Relaxed structures from a DFT study of Se on S's site in free-standing monolayer 1T-HfS2

They can include metastable forms and reference structures, such as a clean host or a free molecule. Learned potentials proposed many of the starting structures, and made any amorphous part.

A slab (Hf36S71Se, charge +2), relaxed in r2SCAN+rVV10:
108
Lattice="21.7999 0 0 -10.8999 18.8793 0 0 0 19" pbc="T T F"
S 0.08 4.187 7.846
S 19.998 0.97 7.863
S 18.067 4.191 7.857
S -1.824 7.373 7.893
S 10.912 16.683 7.95
S 1.764 1.056 8.039
S 3.772 4.245 7.958
S 14.388 4.248 7.978
S 1.877 7.358 7.976
S 16.278 7.359 7.989
S -3.653 10.516 7.983
S 0.013 10.518 7.978
S 3.665 10.489 8.033
S 14.497 10.486 8.043
S 9.083 13.527 7.998
S -5.461 13.65 8.043
S 5.453 13.621 8.036
S 12.716 13.611 8.039
S -1.818 13.664 8.037
S 1.827 13.657 8.039
S 7.264 16.708 7.962
S -7.273 16.785 8.049
S 5.457 1.069 8.105
S 9.084 1.068 8.136
S 12.714 1.071 8.118
S 16.416 1.073 8.077
S 7.278 4.19 8.149
S 5.483 7.325 8.094
S 9.081 7.309 8.143
S 12.678 7.325 8.106
S 7.274 10.438 8.072
S 10.891 10.436 8.076
S -3.634 16.799 8.078
S 0.003 16.802 8.08
S 3.644 16.801 8.058
S 10.883 4.192 8.155
Hf -1.832 3.21 9.034
Hf 2.009 3.267 9.2
Hf 16.139 3.279 9.235
Hf -3.637 6.343 9.335
Hf -0.004 6.336 9.326
Hf 10.868 18.728 9.319
Hf -5.445 9.462 9.423
Hf -1.817 9.466 9.374
Hf 1.808 9.461 9.412
Hf 9.083 15.63 9.384
Hf 7.323 18.751 9.354
Hf 3.657 6.368 9.511
Hf 14.499 6.374 9.531
Hf 5.459 9.453 9.513
Hf 12.701 9.454 9.525
Hf -7.258 12.573 9.479
Hf -3.632 12.6 9.459
Hf 0 12.601 9.455
Hf 3.626 12.577 9.47
Hf 7.263 12.553 9.481
Hf 10.9 12.55 9.486
Hf -5.452 15.731 9.492
Hf -1.815 15.73 9.511
Hf 1.822 15.734 9.494
Hf 5.441 15.688 9.48
Hf 12.732 15.676 9.48
Hf -7.279 18.866 9.479
Hf -3.636 18.857 9.532
Hf 0.002 18.858 9.536
Hf 3.651 18.873 9.502
Hf 5.508 3.132 9.587
Hf 9.078 3.143 9.597
Hf 12.646 3.133 9.601
Hf 7.269 6.298 9.598
Hf 10.887 6.298 9.605
Hf 9.079 9.423 9.553
S -1.821 5.196 10.654
S 1.755 5.174 10.779
S 16.405 5.187 10.8
S -3.613 8.362 10.816
S -0.02 8.358 10.808
S 9.092 17.695 10.802
S 3.502 2.146 10.864
S 14.645 2.152 10.887
S 3.588 8.402 10.924
S 14.573 8.408 10.939
S -5.437 11.524 10.896
S -1.815 11.509 10.865
S 1.805 11.523 10.887
S 5.436 11.538 10.93
S 9.08 11.542 10.942
S 12.726 11.539 10.939
S -7.277 14.679 10.925
S -3.641 14.673 10.924
S 0.011 14.673 10.923
S 3.648 14.68 10.921
S 7.28 14.661 10.885
S 10.888 14.661 10.886
S -9.158 17.849 10.865
S -5.496 17.833 10.941
S 1.86 17.833 10.95
S 5.534 17.852 10.878
S 18.868 1.935 10.985
S 7.245 2.074 11.02
S 10.907 2.074 11.026
S 5.402 5.248 10.978
S 9.076 5.238 11.036
S 12.751 5.252 10.991
S 7.246 8.405 10.993
S 10.909 8.407 10.999
S -1.818 17.817 10.968
Se -0.666 1.935 11.154

A slab (Hf36S71Se, charge +2), relaxed in r2SCAN+rVV10:
108
Lattice="21.7999 0 0 -10.8999 18.8793 0 0 0 19" pbc="T T F"
S 18.085 4.244 7.916
S 19.933 0.989 7.954
S 1.821 1.052 7.994
S 5.475 1.053 8.045
S 14.458 4.231 8.011
S 0.03 4.273 7.955
S 1.944 7.447 8.012
S 12.621 7.398 8.035
S 16.283 7.391 8.004
S 7.24 16.626 8.012
S 10.88 16.725 8.049
S -7.253 16.769 8.038
S 9.104 1.052 8.095
S 12.734 1.053 8.111
S 16.402 1.099 8.133
S 3.678 4.247 8.055
S 7.283 4.225 8.091
S 10.887 4.204 8.087
S -1.83 7.274 8.127
S 5.456 7.383 8.144
S 9.043 7.374 8.112
S -3.623 10.476 8.098
S 10.853 10.511 8.106
S 14.521 10.499 8.074
S -5.437 13.624 8.082
S -1.802 13.631 8.12
S 9.051 13.616 8.138
S 12.701 13.614 8.078
S -3.609 16.775 8.086
S 0.016 16.781 8.126
S 0.02 10.486 8.153
S 3.64 10.509 8.188
S 7.24 10.507 8.175
S 1.833 13.632 8.175
S 5.439 13.627 8.188
S 3.648 16.774 8.16
Hf -1.795 3.138 9.123
Hf 0.23 6.426 9.273
Hf 7.27 18.619 9.274
Hf 1.867 3.142 9.421
Hf 16.25 3.265 9.408
Hf 14.442 6.35 9.422
Hf 18.017 6.326 9.403
Hf -10.867 18.846 9.42
Hf 10.902 0.007 9.547
Hf 5.469 3.134 9.481
Hf 9.071 3.149 9.527
Hf 12.666 3.166 9.537
Hf 10.871 6.312 9.525
Hf -1.832 9.436 9.541
Hf 12.689 9.462 9.516
Hf 16.312 9.479 9.523
Hf -7.271 12.602 9.511
Hf -3.635 12.586 9.533
Hf -9.059 15.729 9.47
Hf -5.438 15.731 9.503
Hf -7.246 18.872 9.451
Hf -3.622 18.875 9.512
Hf 14.533 0.021 9.551
Hf 3.726 6.29 9.579
Hf 7.29 6.302 9.564
Hf 5.463 9.45 9.639
Hf 1.842 9.516 9.635
Hf 9.071 9.451 9.586
Hf -0.02 12.601 9.572
Hf 3.631 12.592 9.632
Hf 7.268 12.577 9.636
Hf 10.908 12.568 9.553
Hf -1.82 15.738 9.558
Hf 1.798 15.749 9.578
Hf 5.401 15.678 9.638
Hf 9.137 15.661 9.574
Se -0.058 2.134 10.936
S 3.615 2.1 10.889
S 7.255 2.097 10.949
S 14.588 2.159 10.934
S 1.743 5.259 10.858
S 12.7 5.276 10.932
S 16.21 5.33 10.863
S -3.657 8.321 10.924
S -0.005 8.28 10.926
S 14.503 8.4 10.925
S -7.269 14.698 10.936
S -9.092 17.848 10.884
S -5.469 17.842 10.924
S 5.55 17.895 10.93
S 9.038 17.891 10.857
S 10.902 2.114 10.978
S 5.45 5.211 10.987
S 9.082 5.241 10.981
S 3.624 8.369 11.03
S 7.277 8.38 11.035
S 10.905 8.395 10.978
S -5.46 11.534 10.963
S -1.835 11.506 10.989
S 9.105 11.543 11.03
S 12.724 11.549 10.969
S -3.647 14.683 10.968
S -0.012 14.693 11.011
S 7.287 14.708 11.029
S 10.935 14.705 10.978
S -1.821 17.845 10.975
S 1.839 17.866 10.999
S 18.343 2.88 11.084
S -2.403 4.71 11.082
S 1.792 11.547 11.063
S 5.446 11.545 11.072
S 3.617 14.706 11.066

A slab (Hf36S71Se), relaxed in r2SCAN+rVV10:
108
Lattice="21.7999 0 0 -10.8999 18.8793 0 0 0 19" pbc="T T F"
S 12.717 1.049 7.943
S 10.898 4.195 7.945
S 14.534 4.195 7.948
S 9.082 7.341 7.947
S 12.717 7.342 7.946
S -3.632 10.488 7.948
S 0 10.485 7.948
S 3.633 10.486 7.948
S 7.266 10.488 7.948
S 10.9 10.49 7.949
S 14.534 10.491 7.949
S -1.818 13.635 7.944
S 1.817 13.634 7.941
S 5.452 13.636 7.946
S -0.002 16.782 7.941
S 3.637 16.782 7.944
S 5.441 1.048 7.972
S 9.078 1.048 7.95
S 16.359 1.048 7.957
S 1.804 1.055 8.006
S 20.001 1.056 8.001
S 0.002 4.179 8
S 3.635 4.195 7.98
S 7.263 4.193 7.958
S 18.17 4.195 7.97
S -1.812 7.336 7.962
S 1.815 7.335 7.965
S 5.447 7.34 7.957
S 16.352 7.342 7.952
S -5.452 13.638 7.954
S 9.084 13.636 7.956
S 12.718 13.638 7.959
S -7.27 16.79 7.973
S -3.638 16.784 7.954
S 7.272 16.786 7.962
S 10.901 16.782 7.981
Hf 3.635 -0.001 9.426
Hf 7.268 -0.002 9.397
Hf 10.9 -0.001 9.379
Hf 14.533 -0.001 9.382
Hf 18.165 -0.001 9.41
Hf 5.454 3.143 9.41
Hf 9.083 3.146 9.386
Hf 12.714 3.146 9.381
Hf 16.341 3.147 9.393
Hf 1.833 3.16 9.425
Hf 19.963 3.158 9.428
Hf -3.637 6.299 9.398
Hf 0.003 6.298 9.413
Hf 3.64 6.3 9.408
Hf 7.269 6.293 9.39
Hf 10.9 6.293 9.382
Hf 14.532 6.295 9.386
Hf -5.451 9.442 9.386
Hf -1.817 9.441 9.387
Hf 1.817 9.442 9.387
Hf 5.452 9.442 9.387
Hf 9.084 9.439 9.384
Hf 12.716 9.44 9.383
Hf -7.266 12.586 9.392
Hf -3.633 12.587 9.384
Hf 0 12.587 9.379
Hf 3.633 12.587 9.38
Hf 7.267 12.586 9.386
Hf 10.899 12.584 9.392
Hf -5.449 15.732 9.397
Hf -1.816 15.732 9.381
Hf 1.817 15.733 9.376
Hf 5.45 15.732 9.385
Hf 9.081 15.73 9.404
Hf 12.717 15.727 9.407
Hf 10.901 18.864 9.435
S 7.278 2.095 10.835
S 10.902 2.095 10.819
S 14.525 2.095 10.823
S 18.143 2.096 10.846
S 9.087 5.245 10.823
S 12.714 5.243 10.819
S 16.342 5.247 10.828
S -1.827 5.264 10.848
S 5.459 5.251 10.838
S -3.635 8.399 10.828
S 0 8.402 10.833
S 3.635 8.402 10.831
S 7.269 8.393 10.824
S 10.9 8.39 10.82
S 14.532 8.392 10.821
S -5.447 11.537 10.824
S -1.815 11.541 10.82
S 1.816 11.542 10.819
S 5.447 11.539 10.821
S 9.081 11.534 10.824
S 12.717 11.533 10.825
S -7.26 14.676 10.836
S -3.627 14.682 10.824
S 0.002 14.684 10.815
S 3.629 14.683 10.817
S 7.257 14.677 10.829
S 10.898 14.674 10.838
S -5.439 17.825 10.843
S -1.81 17.827 10.822
S 1.815 17.828 10.816
S 5.44 17.826 10.828
S 3.654 2.098 10.857
S 1.824 5.265 10.853
S -9.072 17.812 10.859
S 9.067 17.812 10.852
Se 0.001 2.1 11.059

A slab (Hf36S71Se, charge +1, net moment 1 μB), relaxed in r2SCAN+rVV10:
108
Lattice="21.7999 0 0 -10.8999 18.8793 0 0 0 19" pbc="T T F"
S 5.446 1.049 7.966
S 9.083 1.049 7.955
S 12.718 1.048 7.953
S 16.356 1.047 7.962
S 1.806 1.054 7.993
S 19.997 1.053 7.992
S 0.002 4.181 7.989
S 3.638 4.197 7.973
S 7.267 4.196 7.962
S 10.9 4.196 7.955
S 14.534 4.195 7.955
S 18.165 4.196 7.966
S -1.813 7.338 7.96
S 1.818 7.338 7.964
S 5.452 7.343 7.964
S 9.083 7.343 7.961
S 12.716 7.343 7.957
S 16.35 7.343 7.955
S -3.633 10.488 7.953
S 0.003 10.487 7.954
S 3.637 10.487 7.96
S 7.268 10.489 7.964
S 10.899 10.49 7.963
S 14.532 10.49 7.958
S -5.452 13.636 7.958
S -1.816 13.635 7.953
S 1.82 13.634 7.955
S 5.454 13.634 7.962
S 9.084 13.634 7.969
S 12.716 13.635 7.967
S -7.269 16.784 7.969
S -3.635 16.782 7.957
S 0.001 16.781 7.953
S 3.637 16.78 7.957
S 7.271 16.782 7.969
S 10.901 16.776 7.979
Hf 7.27 -0.001 9.394
Hf 10.901 -0.001 9.389
Hf 5.458 3.145 9.406
Hf 9.086 3.146 9.394
Hf 12.715 3.146 9.391
Hf 16.342 3.146 9.399
Hf 1.836 3.158 9.414
Hf 19.964 3.158 9.41
Hf -3.636 6.3 9.398
Hf 0.002 6.297 9.407
Hf 3.639 6.3 9.406
Hf 7.27 6.294 9.401
Hf 10.901 6.293 9.395
Hf 14.532 6.294 9.393
Hf -5.45 9.441 9.391
Hf -1.816 9.441 9.39
Hf 1.818 9.442 9.395
Hf 5.453 9.441 9.401
Hf 9.085 9.439 9.401
Hf 12.717 9.439 9.397
Hf -7.265 12.584 9.399
Hf -3.632 12.586 9.391
Hf 0.001 12.587 9.39
Hf 3.634 12.586 9.396
Hf 7.267 12.585 9.404
Hf 10.9 12.583 9.406
Hf -9.079 15.726 9.412
Hf -5.448 15.731 9.397
Hf -1.815 15.732 9.391
Hf 1.817 15.732 9.391
Hf 5.449 15.731 9.399
Hf 9.081 15.727 9.413
Hf -7.261 18.876 9.413
Hf 3.633 18.877 9.392
Hf 7.264 18.877 9.411
Hf 10.902 18.859 9.418
S 3.65 2.096 10.849
S 7.275 2.095 10.836
S 10.902 2.095 10.829
S 14.529 2.096 10.831
S 18.151 2.098 10.845
S 5.455 5.246 10.84
S 9.088 5.242 10.834
S 12.718 5.242 10.83
S 16.347 5.247 10.832
S -1.823 5.259 10.842
S 1.822 5.259 10.847
S -3.633 8.396 10.831
S 0 8.397 10.835
S 3.633 8.396 10.839
S 7.268 8.391 10.839
S 10.903 8.388 10.835
S 14.536 8.39 10.831
S -5.446 11.536 10.831
S -1.815 11.538 10.828
S 1.815 11.538 10.831
S 5.448 11.537 10.838
S 9.083 11.534 10.841
S 12.72 11.534 10.838
S -7.259 14.679 10.841
S -3.629 14.682 10.83
S 0.001 14.683 10.828
S 3.631 14.683 10.833
S 7.261 14.68 10.843
S 10.902 14.678 10.846
S -5.442 17.827 10.839
S -1.813 17.829 10.829
S 1.816 17.829 10.828
S 5.443 17.828 10.839
S -9.072 17.818 10.852
S 9.073 17.819 10.852
Se 0 2.099 11.047

A slab (Hf36S71Se, charge +2), relaxed in HSE06:
108
Lattice="21.8967 0 0 -10.9484 18.9631 0 0 0 19" pbc="T T F"
S 0.076 4.198 7.84
S 20.089 0.976 7.858
S 18.153 4.203 7.852
S 3.798 4.271 7.915
S 14.44 4.28 7.936
S -1.834 7.4 7.88
S 1.877 7.387 7.946
S 0.006 10.563 7.947
S 7.299 16.791 7.932
S 10.964 16.765 7.928
S 1.766 1.065 8.029
S 5.507 7.36 8.046
S 16.357 7.391 7.968
S 3.675 10.536 7.986
S 7.307 10.49 8.02
S 10.944 10.49 8.034
S 14.568 10.535 8.013
S -3.667 10.562 7.961
S 9.127 13.595 7.956
S -5.483 13.714 8.018
S -1.829 13.726 8.007
S 1.83 13.721 7.998
S 5.475 13.689 7.989
S 12.778 13.678 8.009
S -7.305 16.865 8.028
S -3.652 16.874 8.049
S 0 16.878 8.044
S 3.66 16.882 8.021
S 5.479 1.073 8.075
S 9.122 1.073 8.098
S 12.771 1.078 8.081
S 16.498 1.086 8.062
S 7.311 4.211 8.105
S 10.929 4.215 8.111
S 9.123 7.346 8.095
S 12.736 7.365 8.067
Hf -1.839 3.22 9.039
Hf 2.037 3.293 9.163
Hf 16.19 3.306 9.194
Hf -3.655 6.37 9.32
Hf -0.003 6.363 9.306
Hf -1.825 9.508 9.35
Hf 9.123 15.698 9.347
Hf 7.359 18.83 9.336
Hf 10.914 18.808 9.308
Hf -5.469 9.507 9.395
Hf 1.816 9.505 9.371
Hf -7.29 12.632 9.447
Hf 3.641 12.636 9.418
Hf 7.294 12.612 9.428
Hf 10.95 12.609 9.443
Hf -3.647 12.657 9.43
Hf -0.001 12.658 9.417
Hf 5.464 15.76 9.437
Hf 5.541 3.151 9.544
Hf 9.118 3.161 9.55
Hf 7.304 6.331 9.547
Hf 3.678 6.404 9.466
Hf 14.557 6.411 9.494
Hf 5.484 9.5 9.458
Hf 9.12 9.47 9.5
Hf 12.756 9.501 9.483
Hf 12.79 15.748 9.453
Hf -5.475 15.803 9.464
Hf -1.823 15.801 9.476
Hf 1.83 15.807 9.45
Hf -3.65 18.943 9.496
Hf 0.001 18.945 9.494
Hf -7.31 18.953 9.455
Hf 3.666 18.961 9.466
Hf 12.693 3.152 9.555
Hf 10.933 6.332 9.558
S -1.827 5.219 10.639
S 1.779 5.202 10.742
S 3.53 2.167 10.826
S 14.696 2.171 10.842
S 16.462 5.211 10.766
S -3.631 8.403 10.791
S -0.014 8.399 10.776
S -1.82 11.564 10.83
S 1.817 11.577 10.838
S 7.31 14.723 10.837
S 10.934 14.724 10.847
S 9.13 17.763 10.777
S -9.192 17.927 10.841
S 5.55 17.926 10.841
S 5.432 5.279 10.929
S 12.8 5.279 10.945
S 3.61 8.447 10.874
S 7.279 8.448 10.935
S 10.952 8.449 10.948
S 14.631 8.45 10.901
S -5.462 11.577 10.863
S 5.461 11.592 10.872
S 9.117 11.595 10.888
S 12.779 11.593 10.896
S -7.307 14.744 10.893
S -3.655 14.742 10.89
S 0.013 14.741 10.88
S 3.662 14.744 10.871
S -5.515 17.916 10.909
S -1.824 17.9 10.926
S 1.865 17.914 10.905
S 18.967 1.926 10.985
S 7.283 2.09 10.975
S 10.951 2.088 10.979
S 9.115 5.267 10.984
Se -0.69 1.922 11.16

A slab (Hf36S71Se), relaxed in HSE06:
108
Lattice="21.8967 0 0 -10.9484 18.9631 0 0 0 19" pbc="T T F"
S 9.123 1.053 7.948
S 10.949 4.214 7.949
S 9.123 7.374 7.949
S 12.774 7.374 7.95
S -3.648 10.533 7.949
S 7.298 10.535 7.949
S 10.948 10.536 7.948
S 14.598 10.535 7.947
S -5.474 13.696 7.946
S -1.824 13.695 7.945
S 1.825 13.696 7.948
S -3.65 16.857 7.947
S 0.001 16.856 7.946
S 1.809 1.062 7.997
S 5.469 1.054 7.958
S 12.775 1.054 7.952
S 16.429 1.054 7.967
S 20.085 1.063 8.004
S -0.003 4.197 8.002
S 3.649 4.215 7.973
S 7.298 4.213 7.953
S 14.599 4.213 7.958
S 18.247 4.213 7.979
S -1.822 7.368 7.965
S 1.822 7.369 7.965
S 5.472 7.374 7.955
S 16.424 7.373 7.956
S 0 10.533 7.951
S 3.649 10.534 7.951
S 5.475 13.698 7.951
S 9.123 13.698 7.954
S 12.773 13.697 7.951
S -7.301 16.862 7.957
S 3.652 16.858 7.953
S 7.301 16.863 7.965
S 10.947 16.859 7.973
Hf 3.653 -0.001 9.404
Hf 7.301 -0.001 9.383
Hf 10.949 0 9.38
Hf 14.596 -0.001 9.389
Hf 18.245 0 9.413
Hf 1.841 3.173 9.419
Hf 5.479 3.158 9.396
Hf 9.124 3.161 9.381
Hf 12.77 3.161 9.386
Hf 16.413 3.161 9.401
Hf 20.051 3.172 9.429
Hf -3.653 6.327 9.401
Hf 0.002 6.325 9.411
Hf 3.655 6.327 9.401
Hf 7.301 6.321 9.385
Hf 10.949 6.322 9.382
Hf 14.596 6.323 9.388
Hf -5.476 9.483 9.383
Hf -1.825 9.483 9.386
Hf 1.825 9.484 9.385
Hf 5.476 9.484 9.384
Hf 9.124 9.482 9.381
Hf 12.772 9.482 9.381
Hf -7.299 12.642 9.381
Hf -3.649 12.642 9.379
Hf 0 12.642 9.38
Hf 3.65 12.643 9.382
Hf 7.299 12.642 9.383
Hf 10.948 12.641 9.383
Hf -9.122 15.798 9.392
Hf -5.473 15.802 9.381
Hf -1.824 15.802 9.378
Hf 1.824 15.802 9.381
Hf 5.474 15.802 9.388
Hf 9.121 15.8 9.398
Hf 10.949 18.948 9.425
S 3.671 2.104 10.839
S 7.308 2.104 10.82
S 10.947 2.105 10.816
S 14.588 2.105 10.826
S 18.224 2.105 10.848
S -1.834 5.289 10.846
S 1.834 5.286 10.843
S 5.483 5.27 10.825
S 9.126 5.267 10.816
S 12.77 5.268 10.818
S 16.414 5.272 10.829
S -3.652 8.438 10.823
S 0 8.439 10.827
S 3.652 8.438 10.824
S 7.301 8.43 10.816
S 10.948 8.428 10.814
S 14.596 8.431 10.817
S -5.473 11.59 10.814
S -1.825 11.592 10.815
S 1.824 11.592 10.816
S 5.473 11.59 10.816
S 9.124 11.587 10.816
S 12.774 11.587 10.814
S -7.293 14.743 10.817
S -3.647 14.748 10.812
S -0.001 14.749 10.813
S 3.646 14.748 10.817
S 7.293 14.743 10.823
S 10.95 14.741 10.823
S -9.108 17.892 10.839
S -5.465 17.904 10.822
S -1.823 17.907 10.814
S 1.821 17.907 10.817
S 5.464 17.904 10.83
S 9.112 17.892 10.845
Se 0.003 2.108 11.055

A slab (Hf36S71Se, charge -1, net moment 1 μB), relaxed in r2SCAN+rVV10:
108
Lattice="21.7999 0 0 -10.8999 18.8793 0 0 0 19" pbc="T T F"
S 9.082 1.046 7.948
S 12.717 1.046 7.947
S 10.9 4.193 7.938
S 14.535 4.193 7.949
S 9.082 7.34 7.945
S 12.718 7.34 7.943
S 16.351 7.34 7.95
S -3.632 10.488 7.946
S 0.001 10.486 7.941
S 3.633 10.487 7.946
S 7.267 10.488 7.938
S 10.9 10.489 7.945
S 14.534 10.489 7.939
S -5.45 13.636 7.949
S -1.817 13.634 7.946
S 1.818 13.634 7.945
S 5.451 13.635 7.947
S -3.635 16.782 7.945
S 0 16.781 7.946
S 3.636 16.781 7.942
S 5.444 1.047 7.964
S 16.358 1.046 7.959
S 1.806 1.054 8
S 19.997 1.054 7.999
S 0.001 4.18 7.998
S 3.634 4.193 7.964
S 7.265 4.193 7.952
S 18.169 4.193 7.961
S -1.812 7.335 7.959
S 1.814 7.335 7.96
S 5.45 7.339 7.951
S 9.084 13.635 7.952
S 12.717 13.636 7.954
S -7.269 16.787 7.964
S 7.271 16.786 7.961
S 10.901 16.781 7.965
Hf 7.268 0 9.392
Hf 10.901 -0.001 9.384
Hf 14.534 -0.001 9.388
Hf 5.453 3.146 9.403
Hf 9.084 3.146 9.385
Hf 12.716 3.146 9.383
Hf 16.346 3.145 9.397
Hf 1.834 3.158 9.426
Hf 19.967 3.154 9.425
Hf -3.635 6.294 9.398
Hf 0 6.296 9.411
Hf 3.636 6.298 9.4
Hf 7.269 6.292 9.385
Hf 10.901 6.292 9.381
Hf 14.533 6.292 9.384
Hf -5.45 9.438 9.383
Hf -1.817 9.439 9.386
Hf 1.818 9.44 9.386
Hf 5.452 9.44 9.384
Hf 9.084 9.438 9.382
Hf 12.717 9.438 9.381
Hf -7.266 12.584 9.386
Hf -3.633 12.585 9.384
Hf 0.001 12.585 9.383
Hf 3.634 12.585 9.383
Hf 7.268 12.585 9.385
Hf 10.9 12.584 9.387
Hf -9.08 15.726 9.403
Hf -5.449 15.731 9.391
Hf -1.816 15.732 9.385
Hf 1.818 15.732 9.383
Hf 5.451 15.731 9.389
Hf 9.082 15.729 9.401
Hf -7.263 18.877 9.415
Hf 7.267 18.877 9.411
Hf 10.903 18.859 9.427
S 7.277 2.096 10.838
S 10.902 2.096 10.822
S 14.526 2.095 10.834
S 18.145 2.094 10.849
S 5.459 5.249 10.833
S 9.087 5.245 10.822
S 12.716 5.244 10.82
S 16.343 5.248 10.831
S -1.825 5.265 10.848
S 1.826 5.265 10.85
S -3.635 8.398 10.834
S 0.001 8.401 10.833
S 3.637 8.399 10.835
S 7.27 8.391 10.822
S 10.901 8.389 10.825
S 14.533 8.39 10.821
S -5.447 11.536 10.822
S -1.815 11.539 10.822
S 1.818 11.54 10.822
S 5.449 11.537 10.821
S 9.084 11.534 10.822
S 12.718 11.533 10.823
S -7.26 14.675 10.839
S -3.629 14.68 10.825
S 0.002 14.683 10.827
S 3.632 14.681 10.823
S 7.261 14.676 10.836
S 10.9 14.673 10.835
S -5.44 17.824 10.838
S -1.812 17.828 10.824
S 1.815 17.828 10.823
S 5.442 17.824 10.833
S 3.656 2.095 10.852
S -9.069 17.811 10.852
S 9.07 17.812 10.851
Se 0 2.098 11.062

A slab (Hf36S71Se, charge -2, net moment 2 μB), relaxed in r2SCAN+rVV10:
108
Lattice="21.7999 0 0 -10.8999 18.8793 0 0 0 19" pbc="T T F"
S 12.716 1.049 7.94
S 10.897 4.198 7.942
S 14.533 4.198 7.943
S 9.082 7.344 7.948
S 16.349 7.344 7.945
S -3.635 10.491 7.943
S -0.001 10.488 7.938
S 3.635 10.488 7.941
S 7.268 10.491 7.947
S 14.53 10.493 7.949
S -1.819 13.636 7.942
S 1.817 13.636 7.943
S 5.453 13.636 7.944
S -0.002 16.783 7.941
S 3.635 16.783 7.94
S 5.443 1.048 7.964
S 9.079 1.049 7.952
S 16.356 1.048 7.956
S 1.805 1.054 8.004
S 19.998 1.054 7.993
S 0.002 4.18 7.99
S 3.633 4.194 7.966
S 7.265 4.196 7.953
S 18.167 4.196 7.956
S -1.814 7.338 7.955
S 1.815 7.336 7.952
S 5.451 7.342 7.956
S 12.715 7.346 7.951
S 10.9 10.493 7.953
S -5.453 13.639 7.959
S 9.086 13.637 7.963
S 12.716 13.637 7.963
S -7.27 16.787 7.969
S -3.639 16.784 7.951
S 7.273 16.786 7.958
S 10.902 16.782 7.974
Hf 3.638 -0.002 9.422
Hf 7.27 0 9.397
Hf 10.902 0 9.385
Hf 14.534 0 9.385
Hf 18.165 0 9.41
Hf 5.455 3.146 9.407
Hf 9.085 3.147 9.39
Hf 12.716 3.147 9.384
Hf 16.344 3.148 9.394
Hf 1.836 3.157 9.428
Hf 19.965 3.158 9.421
Hf -3.636 6.298 9.394
Hf 0 6.296 9.406
Hf 3.637 6.297 9.402
Hf 7.268 6.294 9.394
Hf 10.9 6.294 9.389
Hf 14.531 6.295 9.386
Hf -5.45 9.442 9.388
Hf -1.816 9.44 9.384
Hf 1.818 9.44 9.384
Hf 5.451 9.441 9.388
Hf 9.084 9.44 9.394
Hf 12.717 9.441 9.393
Hf -7.266 12.587 9.4
Hf -3.632 12.586 9.389
Hf 0.001 12.586 9.382
Hf 3.634 12.587 9.383
Hf 7.267 12.587 9.393
Hf 10.9 12.586 9.403
Hf -9.08 15.729 9.416
Hf -5.448 15.732 9.402
Hf -1.816 15.733 9.387
Hf 1.818 15.733 9.382
Hf 5.451 15.733 9.389
Hf 9.082 15.73 9.41
Hf 10.901 18.86 9.433
S 7.279 2.096 10.844
S 10.904 2.095 10.829
S 14.527 2.096 10.832
S 9.088 5.244 10.829
S 12.718 5.243 10.829
S 16.345 5.248 10.829
S -1.825 5.266 10.849
S 1.825 5.266 10.849
S 5.458 5.25 10.844
S -3.632 8.397 10.834
S 0.001 8.401 10.835
S 3.635 8.399 10.836
S 7.267 8.392 10.836
S 10.902 8.389 10.837
S 14.536 8.39 10.833
S -5.444 11.536 10.835
S -1.812 11.538 10.823
S 1.818 11.54 10.826
S 5.447 11.538 10.826
S 9.081 11.535 10.84
S 12.72 11.533 10.838
S -3.626 14.681 10.837
S 0.004 14.682 10.827
S 3.631 14.682 10.828
S 7.259 14.678 10.843
S -5.438 17.826 10.846
S -1.809 17.829 10.833
S 1.817 17.828 10.822
S 5.441 17.827 10.838
S 3.656 2.097 10.862
S 18.144 2.097 10.851
S -7.257 14.676 10.852
S 10.899 14.676 10.853
S -9.069 17.815 10.867
S 9.068 17.815 10.855
Se -0.001 2.101 11.062
